Relaxed point defects in BaCo2Si2 (I4/mmm)

Each is one defect in a periodic cell, named by the atoms that it adds and removes. Nearby atoms may have rearranged, and its site needn't be the most stable one. Unless it was free, the lattice is the bulk crystal's, which may come from another functional.

One Ba vacancy (Ba11Co24Si24), relaxed in r2SCAN:
59
Lattice="7.7988 -7.7988 0 -1.9497 -9.7486 -6.1415 -3.8994 27.296 0" pbc="T T T"
Si 3.878 -7.807 -4.166
Si -0.008 -3.921 -4.166
Si 0 0 -4.21
Si 3.921 0.008 -4.166
Si 0.008 3.921 -4.166
Si 3.891 -11.707 -4.147
Si 3.899 -3.899 -4.15
Si 0.02 7.819 -4.101
Si -3.891 11.707 -4.147
Si 0.021 11.677 -4.096
Si -3.92 15.619 -4.096
Si -3.919 19.477 -4.101
Co 5.848 -11.698 -3.086
Co 3.9 -9.75 -3.086
Co 5.851 -7.8 -3.139
Co 3.899 -5.854 -3.087
Co 1.945 -3.9 -3.087
Co -0.001 -1.948 -3.139
Co 3.9 -1.945 -3.087
Co 1.948 0.001 -3.139
Co 0.001 1.948 -3.139
Co 3.899 1.951 -3.086
Co -1.945 3.9 -3.087
Co 1.951 3.899 -3.086
Co -0.001 5.849 -3.056
Co 3.894 5.849 -3.054
Co -1.949 7.797 -3.056
Co -1.95 11.693 -3.054
Co 0.005 13.648 -3.054
Co -1.95 15.603 -3.054
Co -1.95 19.498 -3.056
Co -3.898 21.446 -3.056
Co 1.948 7.801 -3.002
Co 0.002 9.747 -3.002
Co 1.951 11.696 -3.002
Co -3.901 17.549 -3.002
Si 5.869 -9.729 -2.04
Si 5.87 -5.87 -2.046
Si 5.841 -1.958 -1.994
Si 1.929 -1.929 -2.046
Si 1.93 1.93 -2.04
Si 1.942 5.828 -1.976
Si -1.971 9.741 -1.976
Si -1.95 13.648 -1.992
Si 1.958 13.669 -1.976
Si -1.929 17.555 -1.976
Si -1.941 21.455 -1.994
Si 1.95 9.749 -1.932
Ba 3.899 -3.899 0
Ba 3.756 -0.005 0
Ba -0.005 3.756 0
Ba 3.891 3.891 0
Ba -0.032 7.766 0
Ba 3.91 7.789 0
Ba -0.01 11.709 0
Ba 3.932 11.731 0
Ba 0.009 15.606 0
Ba 3.904 15.741 0
Ba 0.143 19.502 0

One Co vacancy (Ba12Co23Si24), relaxed in r2SCAN:
59
Lattice="7.7988 -7.7988 0 -1.9497 -9.7486 -6.1415 -3.8994 27.296 0" pbc="T T T"
Ba 1.914 -9.725 -6.102
Ba -1.945 -5.85 -6.114
Ba 1.913 -5.866 -6.104
Ba 1.945 9.75 -6.114
Ba -1.913 9.766 -6.104
Ba -1.914 13.624 -6.102
Si 3.892 -11.663 -4.166
Si 3.908 -3.885 -4.162
Si 0.028 -3.847 -4.161
Si 0.002 0.011 -4.158
Si 3.891 -0.015 -4.162
Si -0.002 3.889 -4.158
Si -0.028 7.747 -4.161
Si -3.892 15.563 -4.166
Si 3.896 -7.789 -4.138
Si -3.896 11.689 -4.138
Si 0.17 11.689 -3.836
Si -4.07 19.507 -3.836
Co 5.858 -11.702 -3.103
Co 3.912 -9.736 -3.071
Co 5.855 -7.793 -3.071
Co 0.082 -5.768 -3.071
Co 3.92 -5.837 -3.084
Co 1.977 -3.872 -3.071
Co 0.012 -1.929 -3.058
Co 3.899 -1.95 -3.071
Co 1.948 0.002 -3.071
Co 0 1.95 -3.071
Co 3.879 1.938 -3.084
Co -1.948 3.897 -3.071
Co 1.944 3.894 -3.071
Co -0.012 5.829 -3.058
Co 3.887 5.836 -3.071
Co -1.977 7.771 -3.071
Co 1.941 7.803 -3.103
Co -0.082 9.667 -3.071
Co -0.063 13.711 -3.071
Co -1.95 15.598 -3.071
Co -3.836 17.484 -3.071
Co -1.946 11.69 -3.039
Co -1.953 19.506 -3.039
Si 1.94 9.919 -2.305
Si 1.959 13.478 -2.305
Si 5.86 -5.847 -1.983
Si 5.834 -1.958 -1.979
Si 1.965 -1.941 -1.979
Si 1.939 1.948 -1.983
Si 1.94 5.852 -2.004
Si -2.002 9.72 -1.981
Si -1.985 13.656 -1.975
Si -1.915 17.54 -1.975
Si 1.959 17.544 -2.004
Si -1.898 21.475 -1.981
Ba 0.017 7.836 -0.038
Ba 3.876 7.834 -0.04
Ba 0.001 11.694 -0.028
Ba 3.898 11.703 -0.028
Ba 0.024 15.562 -0.04
Ba 3.882 15.561 -0.038

One Si vacancy (Ba12Co24Si23), relaxed in r2SCAN:
59
Lattice="7.7988 -7.7988 0 -1.9497 -9.7486 -6.1415 -3.8994 27.296 0" pbc="T T T"
Ba 1.949 -9.743 -6.096
Ba 1.948 -5.85 -6.114
Ba -1.944 -5.85 -6.096
Ba -1.942 -1.942 -6.128
Ba 1.929 -1.929 -6.137
Ba -1.929 1.929 -6.137
Ba 1.942 1.942 -6.128
Ba 1.944 5.85 -6.096
Ba -1.948 5.85 -6.114
Ba -1.949 9.743 -6.096
Ba 1.95 9.749 -6.095
Ba -1.95 13.648 -6.09
Si 3.907 -11.691 -4.107
Si 3.914 -7.793 -4.114
Si 0.006 -3.884 -4.114
Si 3.899 -3.899 -4.135
Si 0 0 -4.142
Si 3.884 -0.006 -4.114
Si -0.006 3.884 -4.114
Si 3.892 3.892 -4.107
Si 0.009 7.808 -4.066
Si 0.02 11.678 -4.068
Si -3.92 15.618 -4.068
Si -3.908 19.488 -4.066
Co 5.853 -7.796 -3.026
Co 3.91 -5.841 -3.045
Co 1.958 -3.889 -3.045
Co 3.889 -1.958 -3.045
Co 0.003 -1.945 -3.026
Co 1.945 -0.003 -3.026
Co -0.003 1.945 -3.026
Co 3.907 1.945 -3.034
Co -1.958 3.889 -3.045
Co 1.945 3.907 -3.034
Co -0.02 5.835 -3.038
Co 3.907 5.846 -3.04
Co -1.964 7.779 -3.038
Co 1.946 7.853 -3.029
Co 0.054 9.745 -3.029
Co 1.954 11.644 -3.029
Co -1.953 11.706 -3.04
Co -0.008 13.651 -3.04
Co -1.947 15.59 -3.04
Co 1.954 15.591 -3.034
Co -3.954 17.551 -3.029
Co -0.007 17.552 -3.034
Co -1.936 19.517 -3.038
Co -3.879 21.461 -3.038
Si 5.833 -1.966 -1.965
Si 1.95 1.95 -1.963
Si 1.944 5.89 -2.005
Si -1.909 9.742 -2.005
Si -1.95 13.648 -1.964
Si 1.956 13.607 -2.005
Si 1.95 17.548 -1.963
Si -1.991 17.554 -2.005
Si -1.933 21.463 -1.965
Si 5.849 -5.849 -1.948
Si 1.95 -1.95 -1.948
